Relaxed crystal structures

CdNi3S4 (Pm-3n), relaxed in r2SCAN:
{"group": "Pm-3n", "cell": {"a": 6.349}, "sites": [["Cd", "2a", 0, 0, 0], ["Ni", "6c", 0.25, 0, 0.5], ["S", "8e", 0.25, 0.25, 0.25]]}

Pd3CrS4 (P42/m), relaxed in r2SCAN:
{"group": "P4_2/m", "cell": {"a": 6.54, "c": 6.619}, "sites": [["Cr", "2e", 0, 0, 0.25], ["Pd", "2c", 0, 0.5, 0], ["Pd", "4j", 0.4612, 0.2622, 0], ["S", "8k", 0.1928, 0.3129, 0.2315]]}
